Relaxed point defects in AgCuHgSnS4 (I-4)

Each is one defect in a periodic cell, named by the atoms that it adds and removes. Nearby atoms may have rearranged, and its site needn't be the most stable one. Unless it was free, the lattice is the bulk crystal's, which may come from another functional.

Ag in place of one Hg atom (Ag13Cu12Hg11S48Sn12, charge -1), relaxed in r2SCAN:
96
Lattice="-8.6058 -8.6058 -5.5708 8.6058 -8.6058 -5.5708 5.7372 -5.7372 11.1416" pbc="T T T"
Ag 0.001 -17.181 -11.086
S 1.602 -15.71 -9.816
Ag -0.001 -14.353 -8.349
S 1.408 -18.468 -6.887
S -4.34 -12.721 -6.889
S 1.369 -12.739 -6.905
Cu 0.001 -17.206 -5.589
Ag -2.848 -14.356 -5.622
Ag 2.839 -14.33 -5.628
Cu -5.734 -11.465 -5.579
Cu -0.009 -11.485 -5.595
Cu 5.733 -11.478 -5.575
Ag 2.867 -8.612 -5.557
S 4.477 -18.604 -4.257
S 1.263 -15.82 -4.269
S -1.265 -12.871 -4.268
S 4.468 -12.884 -4.276
S -4.472 -10.084 -4.261
S 1.238 -10.086 -4.27
S 6.98 -10.081 -4.259
S -1.262 -7.128 -4.261
S 4.483 -7.142 -4.262
Hg 2.862 -17.204 -2.78
Sn -0.001 -14.345 -2.798
Sn 5.73 -14.339 -2.784
Hg -2.873 -11.477 -2.8
Hg 2.868 -11.472 -2.803
Hg 8.603 -11.452 -2.789
Sn -5.76 -8.579 -2.823
Sn 0.002 -8.602 -2.786
Sn 5.759 -8.588 -2.755
Hg -2.893 -5.74 -2.788
Hg 2.895 -5.739 -2.788
S 4.26 -21.34 -1.307
S -1.473 -15.604 -1.315
S 4.278 -15.61 -1.298
S 1.471 -13.086 -1.318
S 7.214 -13.083 -1.313
S -1.471 -9.865 -1.31
S 4.251 -9.875 -1.32
S -4.27 -7.359 -1.317
S 1.472 -7.338 -1.309
S 7.227 -7.344 -1.328
S -1.477 -4.13 -1.314
Cu 2.882 -20.069 0.01
Ag 0.004 -17.211 0.002
Cu -2.86 -14.339 -0.002
Cu 2.87 -14.345 -0.007
Cu 8.613 -14.337 -0.001
Ag -5.738 -11.466 -0.004
Ag 0.002 -11.474 0.001
Ag 5.738 -11.468 -0.005
Cu -2.87 -8.608 -0.005
Cu 2.875 -8.601 -0.007
Ag -0.004 -5.732 0.004
Ag 5.727 -17.234 0.064
S 4.136 -18.71 1.334
S 1.599 -15.726 1.313
S 7.363 -15.735 1.314
S -1.609 -12.944 1.315
S 4.132 -12.95 1.303
S 9.867 -12.94 1.309
S 1.613 -9.995 1.309
S 7.352 -9.998 1.301
S -1.615 -7.21 1.308
S 4.131 -7.199 1.298
S 1.61 -4.256 1.307
Sn 2.886 -17.235 2.749
Sn 8.582 -17.23 2.818
Hg 0.002 -14.352 2.795
Hg 5.737 -14.368 2.785
Hg 11.469 -14.346 2.796
Sn -2.872 -11.472 2.795
Sn 2.872 -11.478 2.781
Sn 8.597 -11.474 2.788
Hg -0.012 -8.613 2.789
Hg 5.736 -8.606 2.768
Sn 2.867 -5.736 2.781
S 4.322 -15.952 4.256
S 10.083 -15.946 4.26
S 1.393 -12.72 4.259
S 7.128 -12.743 4.263
S -1.398 -10.21 4.27
S 4.341 -10.209 4.259
S 10.078 -10.224 4.263
S 1.394 -6.996 4.26
S 4.339 -4.481 4.263
Ag 2.86 -14.339 5.566
Cu -0.005 -11.476 5.578
Cu 5.741 -11.471 5.567
Ag 2.864 -8.602 5.583
S 1.254 -10.067 6.882
S 6.998 -10.081 6.882
S 4.484 -7.129 6.88
Sn 5.74 -8.605 8.36
S 7.192 -7.336 9.847

Cu in place of one Hg atom (Ag12Cu13Hg11S48Sn12, charge -1), relaxed in r2SCAN:
96
Lattice="-8.6058 -8.6058 -5.5708 8.6058 -8.6058 -5.5708 5.7372 -5.7372 11.1416" pbc="T T T"
Ag 0.045 -17.144 -11.07
S 1.474 -15.592 -9.694
Cu -0.005 -14.349 -8.366
S -1.25 -15.82 -7.031
S 1.238 -12.87 -7.031
S 1.397 -18.468 -6.884
S -4.331 -12.727 -6.876
Ag -2.806 -14.394 -5.66
Ag 2.797 -14.29 -5.656
Cu -0.009 -17.141 -5.633
Cu -5.731 -11.459 -5.577
Cu 0.01 -11.548 -5.62
Cu 5.726 -11.483 -5.575
Ag 2.86 -8.611 -5.566
S 4.479 -18.611 -4.261
S 1.264 -15.807 -4.261
S -1.278 -12.875 -4.256
S 4.458 -12.891 -4.276
S 1.246 -10.12 -4.29
S 6.985 -10.072 -4.278
S -4.516 -10.035 -4.257
S -1.259 -7.132 -4.271
S 4.479 -7.141 -4.276
Hg 2.864 -17.2 -2.784
Sn 0.002 -14.336 -2.784
Sn 5.726 -14.347 -2.785
Hg -2.897 -11.458 -2.813
Hg 8.599 -11.451 -2.799
Hg 2.898 -11.446 -2.788
Sn 0.003 -8.624 -2.812
Sn -5.808 -8.53 -2.81
Sn 5.81 -8.539 -2.773
Hg -2.888 -5.745 -2.786
Hg 2.901 -5.742 -2.783
S 4.254 -21.354 -1.316
S -1.465 -15.608 -1.305
S 4.283 -15.62 -1.287
S 1.483 -13.075 -1.312
S 7.205 -13.08 -1.317
S -1.477 -9.866 -1.321
S 4.304 -9.831 -1.324
S 1.472 -7.359 -1.329
S -4.283 -7.345 -1.307
S -1.475 -4.131 -1.313
Cu 2.919 -20.062 0.038
Ag 0.016 -17.215 0.009
Cu -2.861 -14.34 -0.002
Cu 2.878 -14.342 -0.001
Cu 8.603 -14.345 -0.004
Ag 0.002 -11.465 0.001
Ag 5.744 -11.456 0.01
Ag 11.465 -11.469 -0.007
Cu -2.874 -8.607 -0.01
Cu 2.884 -8.597 -0.009
Ag 0.006 -5.745 -0.01
Ag 5.686 -17.278 0.088
S 1.649 -15.767 1.32
S 7.343 -15.748 1.306
S -1.594 -12.955 1.314
S 4.126 -12.938 1.318
S 9.858 -12.945 1.31
S 1.619 -9.99 1.31
S 7.371 -9.959 1.285
S -1.614 -7.21 1.303
S 4.148 -7.193 1.288
S 1.611 -4.259 1.301
S 4.246 -18.837 1.448
Sn 2.936 -17.283 2.764
Sn 8.525 -17.281 2.807
Hg 0.032 -14.373 2.783
Hg 5.735 -14.364 2.789
Hg 11.437 -14.368 2.811
Sn -2.872 -11.487 2.788
Sn 2.854 -11.478 2.801
Sn 8.612 -11.447 2.78
Hg -0.019 -8.619 2.791
Hg 5.738 -8.609 2.772
Sn 2.875 -5.736 2.774
S 7.136 -12.721 4.249
S 4.337 -15.96 4.273
S 10.03 -15.996 4.257
S 1.358 -12.714 4.283
S -1.408 -10.217 4.265
S 4.337 -10.205 4.264
S 10.108 -10.223 4.278
S 1.396 -6.994 4.252
S 4.34 -4.478 4.261
Ag 2.855 -14.341 5.555
Cu -0.061 -11.49 5.631
Cu 5.745 -11.465 5.568
Ag 2.857 -8.599 5.587
S 1.252 -10.075 6.878
S 7.001 -10.076 6.893
S 4.477 -7.125 6.886
Sn 5.739 -8.597 8.366
S 7.196 -7.325 9.85
